Relaxed structures from a DFT study of H at the Σ7 (321)[-111] symmetric tilt grain boundary in fcc Ir

They can include metastable forms and reference structures, such as a clean host or a free molecule. Learned potentials proposed many of the starting structures, and made any amorphous part.

A periodic cell (HIr144), relaxed in r2SCAN with the first 24 atoms held:
145
Lattice="8.8796 -4.1531 0 2.2199 8.3061 0 0 0 25.2326" pbc="T T T"
Ir 6.044 -2.515 0.535
Ir 3.824 1.638 0.535
Ir 1.605 5.791 0.535
Ir 3.997 -0.877 0.887
Ir 1.778 3.276 0.887
Ir 8.437 3.276 0.887
Ir 1.645 0.376 1.403
Ir 8.305 0.376 1.403
Ir 6.084 4.529 1.403
Ir 8.294 -2.226 1.959
Ir 6.074 1.927 1.959
Ir 3.854 6.08 1.959
Ir 4.964 -2.226 23.273
Ir 2.744 1.927 23.273
Ir 9.404 1.927 23.273
Ir 4.974 0.376 23.83
Ir 2.755 4.529 23.83
Ir 9.414 4.529 23.83
Ir 7.328 -0.877 24.346
Ir 5.107 3.276 24.346
Ir 2.888 7.429 24.346
Ir 0.495 1.638 24.697
Ir 7.154 1.638 24.697
Ir 4.934 5.791 24.697
Ir 6.107 -0.74 2.471
Ir 3.887 3.413 2.47
Ir 10.547 3.413 2.469
Ir 3.876 0.733 2.975
Ir 1.656 4.885 2.974
Ir 8.316 4.886 2.974
Ir 1.655 2.218 3.47
Ir 8.314 2.219 3.467
Ir 6.094 6.372 3.471
Ir 1.666 -0.441 3.996
Ir 8.326 -0.441 3.995
Ir 6.106 3.712 3.995
Ir 8.32 -3.115 4.502
Ir 6.1 1.039 4.502
Ir 3.88 5.191 4.502
Ir 6.108 -1.636 5.04
Ir 3.889 2.517 5.04
Ir 10.548 2.515 5.037
Ir 3.886 -0.158 5.546
Ir 1.667 3.994 5.546
Ir 8.326 3.994 5.545
Ir 1.654 1.33 6.031
Ir 8.313 1.33 6.026
Ir 6.092 5.483 6.032
Ir 8.332 -1.327 6.576
Ir 6.112 2.826 6.576
Ir 3.892 6.978 6.577
Ir 6.1 0.163 7.063
Ir 3.879 4.315 7.063
Ir 10.539 4.312 7.056
Ir 6.097 -2.515 7.567
Ir 3.876 1.64 7.568
Ir 1.657 5.793 7.566
Ir 3.885 -1.036 8.105
Ir 1.666 3.118 8.105
Ir 8.326 3.117 8.1
Ir 1.66 0.445 8.613
Ir 8.318 0.448 8.604
Ir 6.099 4.597 8.612
Ir 8.327 -2.224 9.128
Ir 6.11 1.938 9.138
Ir 3.891 6.091 9.14
Ir 6.1 -0.736 9.629
Ir 3.887 3.424 9.637
Ir 10.55 3.422 9.632
Ir 3.877 0.743 10.135
Ir 1.661 4.901 10.136
Ir 8.319 4.892 10.14
Ir 8.347 2.238 10.648
Ir 1.688 2.228 10.657
Ir 6.126 6.381 10.656
Ir 1.69 -0.372 11.214
Ir 8.355 -0.411 11.166
Ir 6.123 3.778 11.209
Ir 8.216 -3.266 11.724
Ir 5.984 0.894 11.715
Ir 3.773 5.037 11.725
Ir 6.153 -1.641 12.072
Ir 3.941 2.517 12.077
Ir 10.61 2.524 12.071
H 8.002 0.306 12.692
Ir 9.524 -1.65 13.164
Ir 7.27 2.537 13.157
Ir 5.064 6.668 13.154
Ir 2.68 0.879 13.518
Ir 7.118 5.045 13.524
Ir 9.374 0.93 13.586
Ir 5.027 -0.382 14.027
Ir 2.811 3.773 14.029
Ir 9.466 3.77 14.022
Ir 7.251 -1.933 14.574
Ir 5.026 2.225 14.575
Ir 2.816 6.38 14.573
Ir 0.559 0.738 15.096
Ir 7.211 0.744 15.116
Ir 5 4.896 15.097
Ir 9.447 -0.753 15.612
Ir 2.795 -0.736 15.601
Ir 7.226 3.418 15.602
Ir 5.011 -2.22 16.098
Ir 2.789 1.932 16.097
Ir 9.45 1.928 16.107
Ir 4.999 0.444 16.622
Ir 2.781 4.595 16.623
Ir 9.439 4.592 16.622
Ir 7.223 -1.043 17.126
Ir 5.002 3.113 17.126
Ir 2.784 7.263 17.125
Ir 0.553 1.63 17.67
Ir 7.214 1.637 17.672
Ir 4.995 5.789 17.666
Ir 2.775 0.157 18.172
Ir 9.436 0.156 18.175
Ir 7.215 4.311 18.172
Ir 5.008 -1.33 18.656
Ir 2.788 2.822 18.656
Ir 9.448 2.822 18.657
Ir 7.21 -2.829 19.203
Ir 4.99 1.326 19.203
Ir 2.772 5.479 19.204
Ir 0.561 -0.163 19.689
Ir 7.221 -0.162 19.688
Ir 5.002 3.992 19.687
Ir 9.443 -1.64 20.194
Ir 7.224 2.515 20.195
Ir 5.003 6.667 20.194
Ir 2.775 1.036 20.73
Ir 9.435 1.037 20.73
Ir 7.215 5.19 20.73
Ir 5 -0.445 21.237
Ir 2.78 3.708 21.238
Ir 9.44 3.709 21.242
Ir 7.207 -1.936 21.763
Ir 4.988 2.217 21.764
Ir 2.768 6.369 21.764
Ir 0.548 0.732 22.259
Ir 7.208 0.733 22.258
Ir 4.988 4.886 22.258
Ir 2.78 -0.742 22.762
Ir 9.439 -0.741 22.763
Ir 7.219 3.412 22.764

A periodic cell (HIr144), relaxed in r2SCAN with the first 24 atoms held:
145
Lattice="8.8796 -4.1531 0 2.2199 8.3061 0 0 0 25.2326" pbc="T T T"
Ir 6.044 -2.515 0.535
Ir 3.824 1.638 0.535
Ir 1.605 5.791 0.535
Ir 3.997 -0.877 0.887
Ir 1.778 3.276 0.887
Ir 8.437 3.276 0.887
Ir 1.645 0.376 1.403
Ir 8.305 0.376 1.403
Ir 6.084 4.529 1.403
Ir 8.294 -2.226 1.959
Ir 6.074 1.927 1.959
Ir 3.854 6.08 1.959
Ir 4.964 -2.226 23.273
Ir 2.744 1.927 23.273
Ir 9.404 1.927 23.273
Ir 4.974 0.376 23.83
Ir 2.755 4.529 23.83
Ir 9.414 4.529 23.83
Ir 7.328 -0.877 24.346
Ir 5.107 3.276 24.346
Ir 2.888 7.429 24.346
Ir 0.495 1.638 24.697
Ir 7.154 1.638 24.697
Ir 4.934 5.791 24.697
Ir 6.109 -0.739 2.471
Ir 3.889 3.413 2.47
Ir 10.548 3.413 2.47
Ir 3.878 0.733 2.975
Ir 1.658 4.885 2.974
Ir 8.317 4.888 2.976
Ir 1.656 2.219 3.47
Ir 8.316 2.22 3.469
Ir 6.097 6.372 3.47
Ir 1.67 -0.44 3.994
Ir 8.329 -0.441 3.997
Ir 6.109 3.712 3.996
Ir 8.324 -3.113 4.504
Ir 6.104 1.039 4.503
Ir 3.883 5.192 4.502
Ir 6.113 -1.635 5.042
Ir 3.893 2.517 5.04
Ir 10.551 2.521 5.031
Ir 3.892 -0.158 5.546
Ir 1.672 3.994 5.547
Ir 8.331 3.996 5.546
Ir 1.659 1.33 6.032
Ir 8.317 1.332 6.032
Ir 6.099 5.483 6.031
Ir 8.338 -1.325 6.58
Ir 6.118 2.826 6.578
Ir 3.898 6.976 6.572
Ir 6.108 0.163 7.065
Ir 3.885 4.314 7.062
Ir 10.543 4.318 7.065
Ir 1.661 5.799 7.547
Ir 6.102 -2.512 7.57
Ir 3.883 1.638 7.568
Ir 3.889 -1.037 8.104
Ir 1.675 3.115 8.104
Ir 8.331 3.119 8.107
Ir 1.666 0.438 8.603
Ir 8.326 0.451 8.613
Ir 6.108 4.598 8.613
Ir 8.337 -2.215 9.139
Ir 6.119 1.938 9.143
Ir 3.9 6.09 9.132
Ir 6.107 -0.732 9.633
Ir 3.912 3.417 9.635
Ir 10.553 3.42 9.639
Ir 3.889 0.739 10.139
Ir 1.69 4.93 10.114
Ir 8.327 4.899 10.141
Ir 1.708 2.189 10.664
Ir 8.352 2.244 10.662
Ir 6.136 6.382 10.658
Ir 1.692 -0.382 11.211
Ir 8.309 -0.367 11.224
Ir 6.137 3.779 11.213
H 1.305 3.813 11.423
Ir 8.214 -3.277 11.734
Ir 5.992 0.879 11.73
Ir 3.798 5.045 11.718
Ir 6.163 -1.639 12.082
Ir 3.958 2.517 12.081
Ir 10.609 2.521 12.085
Ir 9.482 -1.644 13.176
Ir 7.277 2.514 13.157
Ir 5.059 6.672 13.158
Ir 2.672 0.887 13.516
Ir 7.107 5.032 13.512
Ir 9.336 0.905 13.552
Ir 5.017 -0.38 14.027
Ir 2.802 3.769 14.026
Ir 9.456 3.773 14.026
Ir 7.237 -1.929 14.583
Ir 5.023 2.224 14.575
Ir 2.801 6.376 14.574
Ir 0.551 0.738 15.1
Ir 7.207 0.74 15.097
Ir 4.99 4.894 15.093
Ir 2.781 -0.736 15.598
Ir 9.44 -0.738 15.607
Ir 7.22 3.418 15.599
Ir 5 -2.22 16.096
Ir 2.782 1.933 16.095
Ir 9.44 1.933 16.102
Ir 4.99 0.443 16.622
Ir 2.772 4.595 16.621
Ir 9.43 4.595 16.621
Ir 7.215 -1.04 17.128
Ir 4.996 3.114 17.125
Ir 2.777 7.266 17.126
Ir 0.547 1.635 17.667
Ir 7.207 1.636 17.666
Ir 4.987 5.789 17.664
Ir 2.769 0.158 18.171
Ir 9.43 0.158 18.174
Ir 7.209 4.312 18.171
Ir 5.002 -1.329 18.655
Ir 2.783 2.823 18.655
Ir 9.442 2.823 18.656
Ir 7.205 -2.827 19.202
Ir 4.985 1.327 19.201
Ir 2.765 5.479 19.202
Ir 0.558 -0.162 19.687
Ir 7.217 -0.16 19.687
Ir 4.997 3.992 19.686
Ir 9.439 -1.639 20.194
Ir 7.219 2.515 20.193
Ir 4.999 6.667 20.193
Ir 2.772 1.037 20.73
Ir 9.431 1.037 20.731
Ir 7.212 5.19 20.729
Ir 4.997 -0.444 21.237
Ir 2.777 3.708 21.238
Ir 9.437 3.709 21.238
Ir 7.205 -1.936 21.763
Ir 4.985 2.217 21.763
Ir 2.765 6.37 21.763
Ir 0.546 0.733 22.258
Ir 7.205 0.733 22.259
Ir 4.986 4.886 22.258
Ir 2.778 -0.742 22.762
Ir 9.438 -0.742 22.762
Ir 7.217 3.412 22.762

A periodic cell (HIr144), relaxed in r2SCAN with the first 24 atoms held:
145
Lattice="8.8796 -4.1531 0 2.2199 8.3061 0 0 0 25.2326" pbc="T T T"
Ir 6.044 -2.515 0.535
Ir 3.824 1.638 0.535
Ir 1.605 5.791 0.535
Ir 3.997 -0.877 0.887
Ir 1.778 3.276 0.887
Ir 8.437 3.276 0.887
Ir 1.645 0.376 1.403
Ir 8.305 0.376 1.403
Ir 6.084 4.529 1.403
Ir 8.294 -2.226 1.959
Ir 6.074 1.927 1.959
Ir 3.854 6.08 1.959
Ir 4.964 -2.226 23.273
Ir 2.744 1.927 23.273
Ir 9.404 1.927 23.273
Ir 4.974 0.376 23.83
Ir 2.755 4.529 23.83
Ir 9.414 4.529 23.83
Ir 7.328 -0.877 24.346
Ir 5.107 3.276 24.346
Ir 2.888 7.429 24.346
Ir 0.495 1.638 24.697
Ir 7.154 1.638 24.697
Ir 4.934 5.791 24.697
Ir 6.108 -0.74 2.471
Ir 3.888 3.412 2.471
Ir 10.548 3.412 2.471
Ir 3.877 0.732 2.974
Ir 1.658 4.884 2.974
Ir 8.317 4.886 2.975
Ir 1.656 2.217 3.471
Ir 8.315 2.218 3.47
Ir 6.096 6.37 3.47
Ir 1.668 -0.444 3.993
Ir 8.328 -0.442 3.995
Ir 6.107 3.71 3.996
Ir 8.322 -3.114 4.503
Ir 6.101 1.037 4.503
Ir 3.882 5.19 4.503
Ir 6.111 -1.637 5.042
Ir 3.891 2.514 5.04
Ir 10.551 2.517 5.034
Ir 3.887 -0.161 5.546
Ir 1.669 3.991 5.546
Ir 8.328 3.993 5.546
Ir 1.655 1.327 6.031
Ir 8.315 1.328 6.031
Ir 6.096 5.481 6.032
Ir 8.335 -1.329 6.578
Ir 6.116 2.823 6.578
Ir 3.896 6.975 6.577
Ir 6.102 0.16 7.063
Ir 3.882 4.311 7.062
Ir 10.541 4.313 7.062
Ir 6.1 -2.516 7.569
Ir 3.879 1.633 7.567
Ir 1.66 5.796 7.555
Ir 3.89 -1.042 8.108
Ir 1.673 3.112 8.107
Ir 8.329 3.116 8.108
Ir 1.664 0.437 8.612
Ir 8.324 0.445 8.614
Ir 6.105 4.594 8.614
Ir 8.333 -2.219 9.137
Ir 6.115 1.934 9.141
Ir 3.894 6.083 9.131
Ir 6.114 -0.734 9.633
Ir 3.9 3.4 9.628
Ir 10.55 3.418 9.632
Ir 3.885 0.734 10.142
Ir 1.648 4.878 10.115
Ir 8.323 4.895 10.14
Ir 1.691 2.21 10.658
Ir 8.344 2.229 10.659
Ir 6.135 6.381 10.658
Ir 1.692 -0.384 11.215
Ir 8.342 -0.384 11.216
Ir 6.133 3.777 11.215
Ir 8.228 -3.251 11.709
Ir 6.002 0.879 11.725
Ir 3.829 5.046 11.708
H 2.097 4.768 11.882
Ir 6.165 -1.638 12.079
Ir 3.955 2.505 12.078
Ir 10.589 2.555 12.085
Ir 9.5 -1.634 13.16
Ir 7.28 2.515 13.158
Ir 5.072 6.675 13.161
Ir 2.672 0.883 13.514
Ir 9.33 0.894 13.54
Ir 7.115 5.034 13.515
Ir 5.026 -0.375 14.026
Ir 9.458 3.777 14.034
Ir 2.811 3.754 14.051
Ir 7.248 -1.924 14.576
Ir 5.03 2.227 14.576
Ir 2.809 6.38 14.58
Ir 0.556 0.74 15.094
Ir 7.216 0.74 15.097
Ir 4.997 4.897 15.095
Ir 2.788 -0.733 15.601
Ir 9.447 -0.739 15.603
Ir 7.226 3.42 15.599
Ir 5.008 -2.217 16.095
Ir 2.787 1.934 16.098
Ir 9.448 1.936 16.101
Ir 4.997 0.446 16.621
Ir 2.777 4.6 16.626
Ir 9.436 4.599 16.622
Ir 7.221 -1.038 17.127
Ir 5.001 3.116 17.127
Ir 2.782 7.269 17.129
Ir 0.552 1.637 17.667
Ir 7.212 1.638 17.665
Ir 4.993 5.792 17.666
Ir 2.774 0.161 18.172
Ir 9.434 0.161 18.172
Ir 7.214 4.314 18.171
Ir 5.005 -1.327 18.655
Ir 2.787 2.825 18.657
Ir 9.446 2.826 18.657
Ir 7.209 -2.824 19.203
Ir 4.989 1.329 19.202
Ir 2.769 5.482 19.204
Ir 0.561 -0.16 19.687
Ir 7.221 -0.159 19.686
Ir 5.001 3.994 19.686
Ir 9.442 -1.637 20.194
Ir 7.223 2.516 20.193
Ir 5.002 6.668 20.194
Ir 2.775 1.038 20.73
Ir 9.434 1.039 20.73
Ir 7.215 5.191 20.73
Ir 4.999 -0.444 21.237
Ir 2.779 3.71 21.237
Ir 9.439 3.71 21.238
Ir 7.207 -1.935 21.763
Ir 4.987 2.218 21.763
Ir 2.767 6.371 21.764
Ir 0.548 0.733 22.258
Ir 7.207 0.733 22.258
Ir 4.987 4.886 22.258
Ir 2.779 -0.741 22.763
Ir 9.439 -0.741 22.762
Ir 7.219 3.412 22.762

A periodic cell (HIr144), relaxed in r2SCAN with the first 24 atoms held:
145
Lattice="8.8796 -4.1531 0 2.2199 8.3061 0 0 0 25.2326" pbc="T T T"
Ir 6.044 -2.515 0.535
Ir 3.824 1.638 0.535
Ir 1.605 5.791 0.535
Ir 3.997 -0.877 0.887
Ir 1.778 3.276 0.887
Ir 8.437 3.276 0.887
Ir 1.645 0.376 1.403
Ir 8.305 0.376 1.403
Ir 6.084 4.529 1.403
Ir 8.294 -2.226 1.959
Ir 6.074 1.927 1.959
Ir 3.854 6.08 1.959
Ir 4.964 -2.226 23.273
Ir 2.744 1.927 23.273
Ir 9.404 1.927 23.273
Ir 4.974 0.376 23.83
Ir 2.755 4.529 23.83
Ir 9.414 4.529 23.83
Ir 7.328 -0.877 24.346
Ir 5.107 3.276 24.346
Ir 2.888 7.429 24.346
Ir 0.495 1.638 24.697
Ir 7.154 1.638 24.697
Ir 4.934 5.791 24.697
Ir 6.108 -0.74 2.47
Ir 3.888 3.413 2.47
Ir 10.548 3.413 2.47
Ir 3.877 0.733 2.974
Ir 1.658 4.886 2.974
Ir 8.317 4.887 2.975
Ir 1.656 2.219 3.47
Ir 8.315 2.22 3.468
Ir 6.096 6.372 3.47
Ir 1.668 -0.441 3.994
Ir 8.327 -0.44 3.996
Ir 6.108 3.713 3.996
Ir 8.322 -3.113 4.502
Ir 6.102 1.04 4.502
Ir 3.882 5.192 4.503
Ir 6.111 -1.634 5.041
Ir 3.891 2.517 5.04
Ir 10.551 2.518 5.035
Ir 3.889 -0.157 5.546
Ir 1.669 3.994 5.546
Ir 8.329 3.997 5.544
Ir 1.657 1.331 6.03
Ir 8.315 1.332 6.029
Ir 6.095 5.485 6.032
Ir 8.336 -1.325 6.577
Ir 6.115 2.828 6.577
Ir 3.895 6.979 6.577
Ir 6.103 0.164 7.063
Ir 3.883 4.315 7.062
Ir 10.542 4.318 7.06
Ir 6.1 -2.511 7.568
Ir 3.88 1.639 7.567
Ir 1.658 5.799 7.558
Ir 3.887 -1.036 8.105
Ir 1.671 3.119 8.106
Ir 8.329 3.122 8.101
Ir 1.664 0.444 8.611
Ir 8.322 0.452 8.604
Ir 6.103 4.6 8.612
Ir 8.334 -2.213 9.136
Ir 6.116 1.939 9.139
Ir 3.893 6.09 9.139
Ir 6.109 -0.729 9.635
Ir 3.898 3.418 9.635
Ir 10.552 3.427 9.628
Ir 3.886 0.743 10.139
Ir 1.681 4.902 10.122
Ir 8.323 4.897 10.14
Ir 8.339 2.25 10.646
Ir 1.698 2.218 10.655
Ir 6.133 6.383 10.658
Ir 1.696 -0.372 11.214
Ir 8.336 -0.398 11.193
Ir 6.131 3.778 11.214
Ir 8.217 -3.271 11.723
Ir 5.995 0.881 11.728
Ir 3.797 5.043 11.717
H 9.789 0.486 11.896
Ir 6.163 -1.637 12.079
Ir 3.948 2.519 12.078
Ir 10.616 2.54 12.077
Ir 9.501 -1.661 13.169
Ir 7.281 2.511 13.156
Ir 5.065 6.667 13.156
Ir 2.68 0.88 13.515
Ir 7.113 5.029 13.513
Ir 9.353 0.908 13.577
Ir 5.025 -0.384 14.027
Ir 2.808 3.761 14.032
Ir 9.461 3.768 14.027
Ir 7.247 -1.93 14.578
Ir 5.027 2.22 14.574
Ir 2.81 6.374 14.573
Ir 0.557 0.735 15.098
Ir 7.212 0.736 15.1
Ir 4.997 4.892 15.094
Ir 2.788 -0.74 15.599
Ir 9.445 -0.75 15.612
Ir 7.225 3.415 15.599
Ir 5.006 -2.222 16.096
Ir 2.787 1.929 16.097
Ir 9.446 1.931 16.107
Ir 4.994 0.441 16.624
Ir 2.777 4.594 16.622
Ir 9.435 4.593 16.621
Ir 7.219 -1.043 17.127
Ir 5 3.111 17.125
Ir 2.781 7.263 17.126
Ir 0.551 1.631 17.67
Ir 7.211 1.634 17.666
Ir 4.991 5.787 17.665
Ir 2.773 0.156 18.172
Ir 9.434 0.157 18.174
Ir 7.213 4.31 18.171
Ir 5.005 -1.332 18.656
Ir 2.787 2.821 18.656
Ir 9.445 2.823 18.661
Ir 7.208 -2.829 19.203
Ir 4.989 1.325 19.202
Ir 2.769 5.477 19.204
Ir 0.561 -0.164 19.688
Ir 7.22 -0.162 19.686
Ir 5 3.991 19.686
Ir 9.442 -1.64 20.194
Ir 7.222 2.514 20.193
Ir 5.002 6.665 20.194
Ir 2.774 1.036 20.73
Ir 9.434 1.036 20.731
Ir 7.214 5.189 20.73
Ir 4.999 -0.445 21.237
Ir 2.779 3.707 21.238
Ir 9.439 3.708 21.24
Ir 7.207 -1.937 21.763
Ir 4.987 2.216 21.763
Ir 2.767 6.369 21.764
Ir 0.548 0.732 22.259
Ir 7.207 0.733 22.258
Ir 4.987 4.885 22.258
Ir 2.779 -0.742 22.762
Ir 9.439 -0.742 22.763
Ir 7.218 3.412 22.763

A periodic cell (HIr144), relaxed in r2SCAN with the first 24 atoms held:
145
Lattice="8.8796 -4.1531 0 2.2199 8.3061 0 0 0 25.2326" pbc="T T T"
Ir 6.044 -2.515 0.535
Ir 3.824 1.638 0.535
Ir 1.605 5.791 0.535
Ir 3.997 -0.877 0.887
Ir 1.778 3.276 0.887
Ir 8.437 3.276 0.887
Ir 1.645 0.376 1.403
Ir 8.305 0.376 1.403
Ir 6.084 4.529 1.403
Ir 8.294 -2.226 1.959
Ir 6.074 1.927 1.959
Ir 3.854 6.08 1.959
Ir 4.964 -2.226 23.273
Ir 2.744 1.927 23.273
Ir 9.404 1.927 23.273
Ir 4.974 0.376 23.83
Ir 2.755 4.529 23.83
Ir 9.414 4.529 23.83
Ir 7.328 -0.877 24.346
Ir 5.107 3.276 24.346
Ir 2.888 7.429 24.346
Ir 0.495 1.638 24.697
Ir 7.154 1.638 24.697
Ir 4.934 5.791 24.697
Ir 6.108 -0.74 2.47
Ir 3.887 3.413 2.471
Ir 10.547 3.413 2.47
Ir 3.876 0.733 2.974
Ir 1.657 4.886 2.975
Ir 8.316 4.886 2.975
Ir 1.655 2.218 3.47
Ir 8.314 2.219 3.469
Ir 6.095 6.371 3.471
Ir 1.666 -0.441 3.996
Ir 8.326 -0.442 3.995
Ir 6.106 3.712 3.996
Ir 8.32 -3.115 4.503
Ir 6.1 1.038 4.502
Ir 3.881 5.191 4.503
Ir 6.109 -1.636 5.04
Ir 3.889 2.517 5.04
Ir 10.548 2.516 5.04
Ir 3.887 -0.158 5.546
Ir 1.667 3.994 5.546
Ir 8.327 3.994 5.546
Ir 1.654 1.33 6.032
Ir 8.313 1.329 6.031
Ir 6.094 5.483 6.033
Ir 8.334 -1.327 6.578
Ir 6.113 2.826 6.577
Ir 3.893 6.979 6.577
Ir 6.099 0.162 7.062
Ir 3.88 4.314 7.063
Ir 10.54 4.315 7.061
Ir 6.097 -2.514 7.568
Ir 3.877 1.639 7.568
Ir 1.656 5.791 7.567
Ir 3.886 -1.035 8.105
Ir 1.667 3.117 8.107
Ir 8.326 3.116 8.103
Ir 1.659 0.444 8.612
Ir 8.317 0.445 8.615
Ir 6.1 4.596 8.614
Ir 8.329 -2.216 9.138
Ir 6.111 1.938 9.137
Ir 3.888 6.088 9.134
Ir 6.103 -0.728 9.629
Ir 3.89 3.422 9.636
Ir 10.55 3.418 9.629
Ir 3.879 0.743 10.136
Ir 1.659 4.895 10.141
Ir 8.322 4.891 10.133
Ir 6.12 6.379 10.649
Ir 1.691 2.227 10.657
Ir 8.351 2.232 10.655
Ir 1.693 -0.377 11.211
Ir 8.36 -0.37 11.2
Ir 6.13 3.776 11.216
Ir 8.234 -3.277 11.71
Ir 5.991 0.899 11.712
Ir 3.778 5.038 11.721
Ir 6.138 -1.643 12.063
Ir 3.946 2.518 12.077
Ir 10.611 2.521 12.072
H 7.59 -1.078 13.029
Ir 9.533 -1.635 13.157
Ir 7.29 2.509 13.153
Ir 5.066 6.668 13.153
Ir 2.679 0.878 13.512
Ir 9.367 0.913 13.546
Ir 7.104 5.021 13.504
Ir 5.012 -0.366 14.031
Ir 2.819 3.778 14.024
Ir 9.467 3.772 14.025
Ir 7.236 -1.919 14.59
Ir 5.035 2.229 14.573
Ir 2.813 6.381 14.57
Ir 0.566 0.74 15.096
Ir 7.223 0.749 15.106
Ir 5.003 4.896 15.094
Ir 2.791 -0.734 15.599
Ir 9.463 -0.733 15.608
Ir 7.232 3.418 15.595
Ir 5.013 -2.217 16.095
Ir 2.794 1.935 16.094
Ir 9.451 1.937 16.104
Ir 5.002 0.447 16.623
Ir 2.784 4.598 16.621
Ir 9.445 4.595 16.626
Ir 7.229 -1.039 17.133
Ir 5.006 3.115 17.125
Ir 2.786 7.268 17.126
Ir 0.557 1.635 17.665
Ir 7.217 1.64 17.67
Ir 4.997 5.79 17.664
Ir 2.779 0.159 18.17
Ir 9.438 0.159 18.173
Ir 7.218 4.313 18.169
Ir 5.01 -1.328 18.655
Ir 2.791 2.825 18.655
Ir 9.45 2.821 18.661
Ir 7.213 -2.827 19.202
Ir 4.992 1.329 19.203
Ir 2.773 5.48 19.204
Ir 0.564 -0.161 19.687
Ir 7.224 -0.16 19.688
Ir 5.004 3.994 19.685
Ir 9.445 -1.638 20.193
Ir 7.225 2.516 20.195
Ir 5.006 6.668 20.192
Ir 2.777 1.037 20.729
Ir 9.437 1.038 20.73
Ir 7.217 5.191 20.729
Ir 5.001 -0.444 21.236
Ir 2.781 3.708 21.237
Ir 9.441 3.71 21.24
Ir 7.209 -1.935 21.763
Ir 4.989 2.218 21.763
Ir 2.769 6.37 21.763
Ir 0.549 0.733 22.258
Ir 7.209 0.733 22.259
Ir 4.989 4.886 22.257
Ir 2.78 -0.741 22.762
Ir 9.44 -0.741 22.762
Ir 7.22 3.412 22.763

A periodic cell (HIr144), relaxed in r2SCAN with the first 24 atoms held:
145
Lattice="8.8796 -4.1531 0 2.2199 8.3061 0 0 0 25.2326" pbc="T T T"
Ir 6.044 -2.515 0.535
Ir 3.824 1.638 0.535
Ir 1.605 5.791 0.535
Ir 3.997 -0.877 0.887
Ir 1.778 3.276 0.887
Ir 8.437 3.276 0.887
Ir 1.645 0.376 1.403
Ir 8.305 0.376 1.403
Ir 6.084 4.529 1.403
Ir 8.294 -2.226 1.959
Ir 6.074 1.927 1.959
Ir 3.854 6.08 1.959
Ir 4.964 -2.226 23.273
Ir 2.744 1.927 23.273
Ir 9.404 1.927 23.273
Ir 4.974 0.376 23.83
Ir 2.755 4.529 23.83
Ir 9.414 4.529 23.83
Ir 7.328 -0.877 24.346
Ir 5.107 3.276 24.346
Ir 2.888 7.429 24.346
Ir 0.495 1.638 24.697
Ir 7.154 1.638 24.697
Ir 4.934 5.791 24.697
Ir 6.108 -0.739 2.47
Ir 3.889 3.413 2.471
Ir 10.548 3.415 2.47
Ir 3.878 0.733 2.973
Ir 1.658 4.887 2.975
Ir 8.318 4.888 2.975
Ir 1.656 2.221 3.471
Ir 8.317 2.221 3.47
Ir 6.097 6.374 3.471
Ir 1.668 -0.437 3.996
Ir 8.328 -0.438 3.997
Ir 6.109 3.714 3.997
Ir 8.322 -3.11 4.503
Ir 6.101 1.042 4.502
Ir 3.884 5.194 4.503
Ir 6.113 -1.63 5.041
Ir 3.892 2.521 5.041
Ir 10.552 2.523 5.038
Ir 3.891 -0.152 5.547
Ir 1.67 3.999 5.546
Ir 8.331 4 5.545
Ir 1.657 1.337 6.034
Ir 8.318 1.337 6.029
Ir 6.1 5.487 6.033
Ir 8.337 -1.32 6.578
Ir 6.118 2.831 6.58
Ir 3.9 6.992 6.565
Ir 6.106 0.169 7.063
Ir 3.885 4.314 7.06
Ir 10.544 4.322 7.064
Ir 6.103 -2.508 7.568
Ir 3.882 1.649 7.572
Ir 1.661 5.802 7.564
Ir 3.898 -1.025 8.102
Ir 1.672 3.128 8.107
Ir 8.331 3.124 8.104
Ir 1.666 0.458 8.616
Ir 8.326 0.455 8.614
Ir 6.107 4.595 8.617
Ir 8.341 -2.208 9.143
Ir 6.114 1.947 9.144
Ir 3.883 6.084 9.078
Ir 6.137 -0.718 9.63
Ir 10.547 3.435 9.637
Ir 3.894 3.431 9.659
Ir 3.888 0.744 10.137
Ir 1.652 4.915 10.139
Ir 8.331 4.896 10.14
Ir 8.345 2.241 10.659
Ir 1.699 2.255 10.654
Ir 6.21 6.396 10.654
H 4.387 6.305 10.759
Ir 8.358 -0.362 11.216
Ir 6.12 3.791 11.226
Ir 1.675 -0.284 11.273
Ir 8.202 -3.271 11.734
Ir 6.004 0.876 11.728
Ir 3.662 4.933 11.854
Ir 6.181 -1.634 12.082
Ir 3.955 2.461 12.095
Ir 10.588 2.525 12.081
Ir 5.056 6.647 13.148
Ir 9.493 -1.645 13.156
Ir 7.278 2.513 13.156
Ir 2.657 0.86 13.527
Ir 9.327 0.875 13.516
Ir 7.114 5.035 13.515
Ir 5.018 -0.39 14.024
Ir 9.454 3.768 14.033
Ir 2.789 3.74 14.053
Ir 7.242 -1.934 14.577
Ir 5.03 2.212 14.585
Ir 2.801 6.362 14.573
Ir 0.549 0.731 15.099
Ir 7.214 0.733 15.092
Ir 4.996 4.882 15.094
Ir 2.784 -0.748 15.598
Ir 9.442 -0.747 15.598
Ir 7.223 3.412 15.598
Ir 5.003 -2.226 16.098
Ir 2.784 1.92 16.107
Ir 9.445 1.927 16.094
Ir 4.994 0.434 16.621
Ir 2.773 4.584 16.623
Ir 9.432 4.589 16.621
Ir 7.217 -1.046 17.126
Ir 4.998 3.107 17.128
Ir 2.777 7.256 17.124
Ir 0.549 1.629 17.666
Ir 7.21 1.63 17.664
Ir 4.989 5.781 17.665
Ir 2.771 0.146 18.17
Ir 9.431 0.152 18.17
Ir 7.211 4.306 18.172
Ir 5.003 -1.336 18.657
Ir 2.784 2.817 18.659
Ir 9.443 2.818 18.655
Ir 7.206 -2.831 19.202
Ir 4.986 1.321 19.202
Ir 2.766 5.474 19.202
Ir 0.559 -0.167 19.686
Ir 7.219 -0.165 19.686
Ir 4.999 3.987 19.688
Ir 9.44 -1.643 20.193
Ir 7.221 2.51 20.192
Ir 5.001 6.662 20.194
Ir 2.773 1.032 20.729
Ir 9.433 1.033 20.729
Ir 7.213 5.186 20.731
Ir 4.998 -0.448 21.237
Ir 2.778 3.705 21.237
Ir 9.438 3.705 21.237
Ir 7.206 -1.938 21.763
Ir 4.986 2.214 21.763
Ir 2.766 6.368 21.764
Ir 0.547 0.73 22.258
Ir 7.206 0.731 22.258
Ir 4.986 4.884 22.258
Ir 2.778 -0.743 22.762
Ir 9.438 -0.743 22.762
Ir 7.218 3.41 22.762
